Relaxed point defects in Ag3AsS4 (Pmn21)

Each is one defect in a periodic cell, named by the atoms that it adds and removes. Nearby atoms may have rearranged, and its site needn't be the most stable one. Unless it was free, the lattice is the bulk crystal's, which may come from another functional.

Hf in place of one As atom (Ag18As5HfS24, charge +3), loosely relaxed in r2SCAN:
48
Lattice="0 6.9903 -6.613 7.8169 0 -6.613 -7.8169 -6.9903 -6.613" pbc="T T T"
Ag 1.683 1.656 -17.165
As -0.078 -1.434 -16.72
S -0.043 0.61 -15.839
Ag -2.167 -2.387 -13.617
Ag 5.929 4.765 -13.561
As -3.643 1.283 -13.375
As 3.962 1.344 -13.426
Ag 0.186 1.012 -13.335
Ag 0.189 -6.071 -13.23
Ag -5.372 -2.146 -13.231
S -1.968 -4.713 -12.752
S 0.261 -1.429 -12.559
S -1.851 2.357 -12.631
S 2.148 2.373 -12.602
S -3.418 -0.679 -12.274
S 1.088 -1.76 -10.686
Hf -1.142 -0.666 -10.589
Ag -1.729 -4.816 -10.264
Ag 3.679 -0.816 -10.196
Ag 5.865 2.147 -10.134
Ag 1.705 2.28 -10.128
Ag -1.946 2.36 -10.09
Ag 3.634 5.886 -9.966
Ag -4.225 -1.12 -9.697
S 5.851 4.614 -9.495
S -6.199 -2.638 -9.412
S -2.103 -2.436 -9.387
S -0.152 0.939 -9.139
S 1.601 4.658 -9.131
S -4.028 1.378 -9.015
S -3.71 -5.788 -8.916
S 3.767 1.33 -8.932
Ag -5.207 -2.264 -7.166
Ag -1.917 -2.271 -6.893
As 3.974 1.266 -6.755
Ag 0.079 1.185 -6.657
S -5.471 -4.643 -6.124
Ag 2.166 -2.137 -5.98
S -3.725 -0.699 -6.019
S -2.097 2.387 -6.038
S 2.25 2.371 -5.958
S 4.165 -0.745 -5.899
S 0.142 5.561 -5.686
S -0.042 -1.167 -5.589
Ag 2.012 1.846 -3.547
As -0.132 -1.228 -3.367
S -2.027 -2.188 -2.802
S -0.061 0.811 -2.592

Hf in place of one As atom (Ag18As5HfS24, atomic moments summing to 0.8 μB), relaxed in r2SCAN:
48
Lattice="0 6.9903 -6.613 7.8169 0 -6.613 -7.8169 -6.9903 -6.613" pbc="T T T"
Ag 1.804 2.134 -16.862
As -0.028 -1.325 -16.759
S -0.01 0.69 -15.891
Ag -2.107 -2.156 -13.644
Ag 2.1 -2.101 -13.601
Ag 5.694 4.821 -13.565
As -3.9 1.297 -13.396
As 3.897 1.285 -13.408
Ag 0.013 0.966 -13.274
Ag 0.036 -5.939 -13.175
S -2.1 -4.579 -12.735
S -2.083 2.328 -12.684
S 2.09 2.359 -12.717
S -3.866 -0.729 -12.548
S -0.017 -1.414 -12.434
Ag -1.755 -4.814 -10.262
Ag 1.859 2.118 -10.253
Ag 6.067 2.114 -10.241
Ag -1.852 2.169 -10.198
Hf -0.011 -1.336 -10.061
Ag -3.988 -1.073 -10.004
Ag 3.854 -0.944 -9.962
Ag 3.852 5.981 -9.893
S 5.975 4.597 -9.506
S -6.074 -2.426 -9.447
S 1.785 4.596 -9.407
S -1.823 4.657 -9.422
S -1.99 -2.46 -9.348
S 1.952 -2.467 -9.321
S 0.004 0.892 -9.163
S -3.883 -5.659 -8.968
S -3.905 1.262 -8.975
S 3.934 1.392 -8.963
Ag -2.098 -2.199 -6.885
Ag 2.133 -2.109 -6.875
Ag 2.112 4.87 -6.945
As 3.92 1.324 -6.77
Ag 0.011 1.064 -6.621
S -5.673 -4.569 -6.107
S -2.148 2.388 -6.092
S 2.136 2.418 -6.069
S -3.9 -0.729 -5.924
S 3.959 -0.68 -5.891
S -0.005 -1.318 -5.669
S -0.01 5.642 -5.727
Ag 1.834 2.094 -3.614
As -0.01 -1.298 -3.476
S 0 0.707 -2.584

Hf in place of one As atom (Ag18As5HfS24, charge +2, atomic moments summing to 0.8 μB), loosely relaxed in r2SCAN:
48
Lattice="0 6.9903 -6.613 7.8169 0 -6.613 -7.8169 -6.9903 -6.613" pbc="T T T"
Ag 1.687 1.689 -17.146
As -0.079 -1.428 -16.729
S -0.047 0.603 -15.84
Ag -2.217 -2.328 -13.66
Ag 5.924 4.772 -13.595
As -3.652 1.296 -13.37
As 3.951 1.354 -13.42
Ag -5.359 -2.14 -13.266
Ag 0.155 0.987 -13.314
Ag 0.145 -6.064 -13.204
S -1.976 -4.657 -12.766
S -1.868 2.379 -12.654
S 0.238 -1.461 -12.551
S 2.128 2.378 -12.63
Ag 2.285 4.84 -12.576
S -3.436 -0.662 -12.262
S 1.079 -1.824 -10.681
Hf -1.139 -0.679 -10.58
Ag -1.717 -4.826 -10.282
Ag 3.689 -0.793 -10.17
Ag 5.886 2.113 -10.149
Ag 1.691 2.223 -10.149
Ag -1.916 2.354 -10.119
Ag 3.635 5.86 -9.905
Ag -4.225 -1.107 -9.663
S 5.86 4.594 -9.522
S -6.199 -2.629 -9.412
S -2.115 -2.453 -9.399
S -0.169 0.905 -9.114
S 1.592 4.62 -9.149
S -4.021 1.379 -9.006
S -3.713 -5.791 -8.914
S 3.779 1.356 -8.924
Ag -5.23 -2.252 -7.156
Ag -1.919 -2.224 -6.913
As 3.982 1.286 -6.742
Ag 0.06 1.176 -6.603
S -5.486 -4.643 -6.13
S -3.747 -0.687 -6.007
S -2.117 2.413 -6.042
S 2.245 2.379 -5.954
S 4.23 -0.695 -5.852
S 0.149 5.557 -5.693
S 0.018 -1.202 -5.607
Ag 2.007 1.849 -3.543
As -0.116 -1.238 -3.399
S -2.016 -2.194 -2.834
S -0.054 0.783 -2.583

Mn in place of one As atom (Ag18As5MnS24, charge +2), loosely relaxed in r2SCAN:
48
Lattice="0 6.9903 -6.613 7.8169 0 -6.613 -7.8169 -6.9903 -6.613" pbc="T T T"
Ag 1.85 2.167 -16.878
As -0.018 -1.298 -16.752
S -1.81 -2.352 -16.023
S -0.018 0.736 -15.91
Ag 5.711 4.778 -13.579
Ag -2.045 -2.074 -13.534
Ag 1.973 -2.032 -13.528
As -3.886 1.317 -13.391
As 3.907 1.26 -13.384
Ag 0.004 0.988 -13.345
Ag 0.024 -5.961 -13.235
S -2.094 -4.576 -12.761
S -2.058 2.333 -12.665
S 2.092 2.335 -12.691
S -3.889 -0.711 -12.529
S -0.025 -1.276 -12.128
Ag -1.827 -4.753 -10.25
Ag -1.743 2.077 -10.156
Ag 1.765 2.144 -10.166
Ag 6.005 2.164 -10.225
Mn -0.019 -1.364 -10.053
Ag -3.98 -1.083 -9.947
Ag 3.871 -1.075 -9.908
Ag 3.87 5.997 -9.911
S -1.788 4.587 -9.454
S -6.08 -2.414 -9.377
S -1.787 -2.299 -9.418
S 1.691 -2.347 -9.371
S 1.78 4.609 -9.438
S 0.025 0.568 -9.297
S -3.873 -5.604 -8.972
S -3.893 1.297 -8.971
S 3.883 1.307 -8.993
Ag 2.107 4.87 -6.961
Ag -2.089 -2.223 -6.907
Ag 2.209 -2.172 -6.887
As 3.907 1.319 -6.788
Ag 0.044 1.063 -6.72
S -5.686 -4.565 -6.124
S -2.108 2.336 -6.11
S 2.115 2.413 -6.099
S -3.924 -0.772 -5.923
S 3.988 -0.692 -5.916
S 0.021 -1.321 -5.755
S -0.005 5.642 -5.713
Ag 1.811 2.098 -3.625
As -0.01 -1.298 -3.535
S -0.031 0.7 -2.644

Mn in place of one As atom (Ag18As5MnS24, atomic moments summing to 1.9 μB), relaxed in r2SCAN:
48
Lattice="0 6.9903 -6.613 7.8169 0 -6.613 -7.8169 -6.9903 -6.613" pbc="T T T"
Ag 1.822 2.208 -16.87
As -0.007 -1.288 -16.744
S -1.803 -2.355 -16.035
S -0.014 0.733 -15.894
Ag 5.69 4.797 -13.577
Ag -2.056 -2.104 -13.55
Ag 2.002 -2.055 -13.547
As -3.893 1.312 -13.394
As 3.895 1.282 -13.406
Ag 0.005 0.953 -13.309
Ag 0.021 -5.952 -13.218
S -2.105 -4.587 -12.735
S -2.081 2.349 -12.687
S 2.094 2.359 -12.705
S -3.897 -0.702 -12.53
S -0.02 -1.335 -12.213
Ag -1.814 -4.758 -10.234
Ag -1.737 2.1 -10.174
Ag 1.77 2.128 -10.197
Ag 6.033 2.172 -10.233
Mn -0.023 -1.37 -10.077
Ag -3.933 -1.083 -9.923
Ag 3.852 -1.062 -9.92
Ag 3.856 5.964 -9.892
S -6.055 -2.398 -9.402
S -1.812 -2.356 -9.389
S 1.753 -2.357 -9.372
S -1.802 4.608 -9.45
S 1.773 4.591 -9.42
S 0.03 0.611 -9.255
S -3.886 -5.644 -8.979
S -3.903 1.309 -8.98
S 3.916 1.332 -8.99
Ag -2.115 -2.21 -6.916
Ag 2.204 -2.169 -6.915
Ag 2.111 4.864 -6.947
As 3.914 1.315 -6.798
Ag 0.015 1.049 -6.71
S -5.688 -4.572 -6.121
S -2.116 2.356 -6.11
S 2.114 2.398 -6.104
S -3.903 -0.732 -5.928
S 3.964 -0.684 -5.907
S 0.015 -1.334 -5.71
S -0.014 5.643 -5.707
Ag 1.821 2.114 -3.63
As -0.012 -1.299 -3.522
S -0.015 0.7 -2.623

Mn in place of one As atom (Ag18As5MnS24, charge -2, atomic moments summing to 3.7 μB), loosely relaxed in r2SCAN:
48
Lattice="0 6.9903 -6.613 7.8169 0 -6.613 -7.8169 -6.9903 -6.613" pbc="T T T"
Ag 1.837 2.272 -16.864
As -0.024 -1.289 -16.769
S 0.014 0.729 -15.917
Ag -2.059 -2.194 -13.629
Ag 2.037 -2.094 -13.632
Ag 5.691 4.782 -13.552
As -3.879 1.295 -13.402
As 3.888 1.266 -13.399
Ag 0.025 0.858 -13.25
Ag 0.035 -5.897 -13.172
S -2.123 -4.595 -12.714
S -2.069 2.318 -12.681
S 2.088 2.34 -12.69
S -3.869 -0.723 -12.562
S -0.025 -1.513 -12.41
Ag -1.692 -4.642 -10.188
Ag 1.691 2.048 -10.216
Ag 6.028 2.131 -10.187
Ag -1.743 2.153 -10.155
Mn -0.018 -1.3 -10.142
Ag -3.982 -1.028 -9.953
Ag 3.831 -1.001 -9.948
Ag 3.804 5.975 -9.871
S -6.055 -2.399 -9.49
S 5.972 4.631 -9.511
S 1.869 -2.361 -9.364
S -1.927 -2.274 -9.428
S 1.773 4.559 -9.403
S -1.833 4.662 -9.429
S -0.047 0.709 -9.091
S -3.811 -5.644 -8.994
S -3.918 1.329 -8.967
S 3.887 1.376 -8.972
Ag -2.075 -2.227 -6.955
Ag 2.163 -2.16 -6.936
Ag 2.127 4.837 -6.934
As 3.913 1.294 -6.781
Ag 0.007 1.042 -6.626
S -5.661 -4.547 -6.136
S -2.151 2.365 -6.06
S 2.131 2.386 -6.059
S -3.891 -0.744 -5.935
S 3.946 -0.702 -5.883
S 0.011 -1.332 -5.675
S -0.011 5.669 -5.744
Ag 1.875 2.079 -3.584
As -0.009 -1.309 -3.488
S 0.01 0.704 -2.585

Mn in place of one As atom (Ag18As5MnS24, charge -1, atomic moments summing to 2.8 μB), loosely relaxed in r2SCAN:
48
Lattice="0 6.9903 -6.613 7.8169 0 -6.613 -7.8169 -6.9903 -6.613" pbc="T T T"
Ag 1.858 2.219 -16.855
As -0.024 -1.288 -16.742
S -1.826 -2.358 -16.05
S -0.012 0.743 -15.918
Ag -2.072 -2.122 -13.561
Ag 5.699 4.778 -13.56
Ag 1.956 -2.037 -13.519
As -3.908 1.318 -13.403
As 3.904 1.268 -13.404
Ag 0.005 0.947 -13.317
Ag 0.019 -5.934 -13.206
S -2.114 -4.582 -12.724
S 2.107 2.338 -12.686
S -2.098 2.351 -12.696
S -3.91 -0.691 -12.541
S -0.084 -1.336 -12.245
Ag -1.791 -4.7 -10.205
Ag -1.731 2.132 -10.184
Ag 1.748 2.1 -10.195
Ag 6.033 2.157 -10.214
Mn 0.021 -1.433 -10.056
Ag 3.875 -1.026 -9.955
Ag -4.005 -1.064 -9.944
Ag 3.848 5.967 -9.887
S -6.082 -2.393 -9.385
S -1.917 -2.3 -9.447
S -1.793 4.626 -9.441
S 1.784 4.578 -9.415
S 1.904 -2.398 -9.334
S -0.006 0.617 -9.262
S -3.877 -5.644 -8.991
S -3.89 1.306 -8.971
S 3.914 1.348 -8.979
Ag -2.084 -2.217 -6.967
Ag 2.217 -2.189 -6.893
Ag 2.117 4.852 -6.94
As 3.92 1.309 -6.788
Ag 0.01 1.028 -6.744
S -5.695 -4.553 -6.123
S -2.107 2.344 -6.093
S 2.106 2.382 -6.103
S -3.88 -0.751 -5.944
S 3.974 -0.685 -5.889
S 0.025 -1.34 -5.702
S -0.013 5.65 -5.71
Ag 1.836 2.13 -3.625
As 0.003 -1.304 -3.516
S 0.005 0.701 -2.615

Mn in place of one As atom (Ag18As5MnS24, charge +1, atomic moments summing to 1.1 μB), loosely relaxed in r2SCAN:
48
Lattice="0 6.9903 -6.613 7.8169 0 -6.613 -7.8169 -6.9903 -6.613" pbc="T T T"
Ag 1.835 2.181 -16.879
As -0.017 -1.289 -16.748
S -1.805 -2.358 -16.032
S -0.015 0.74 -15.899
Ag -2.068 -2.077 -13.552
Ag 2.009 -2.025 -13.551
Ag 5.704 4.781 -13.585
As -3.893 1.319 -13.397
As 3.899 1.272 -13.398
Ag 0.002 0.965 -13.331
Ag 0.019 -5.949 -13.219
S -2.108 -4.574 -12.747
S -2.082 2.35 -12.676
S 2.094 2.347 -12.705
S -3.891 -0.699 -12.526
S -0.015 -1.322 -12.194
Ag -1.82 -4.752 -10.243
Ag -1.737 2.069 -10.163
Ag 1.785 2.149 -10.175
Ag 6.01 2.164 -10.225
Mn -0.014 -1.368 -10.076
Ag -3.947 -1.078 -9.93
Ag 3.847 -1.086 -9.899
Ag 3.877 5.994 -9.908
S -1.795 4.591 -9.458
S -6.068 -2.401 -9.394
S 1.727 -2.371 -9.353
S -1.798 -2.334 -9.393
S 1.786 4.612 -9.428
S 0.05 0.606 -9.278
S -3.885 -5.617 -8.981
S -3.898 1.314 -8.984
S 3.895 1.315 -8.994
Ag -2.112 -2.219 -6.91
Ag 2.207 -2.18 -6.881
Ag 2.109 4.867 -6.949
As 3.912 1.314 -6.789
Ag 0.031 1.048 -6.715
S -5.688 -4.563 -6.123
S -2.113 2.34 -6.11
S 2.116 2.403 -6.101
S -3.909 -0.748 -5.914
S 3.98 -0.69 -5.912
S 0.01 -1.336 -5.729
S -0.014 5.647 -5.709
Ag 1.802 2.101 -3.625
As -0.011 -1.304 -3.53
S -0.034 0.697 -2.629
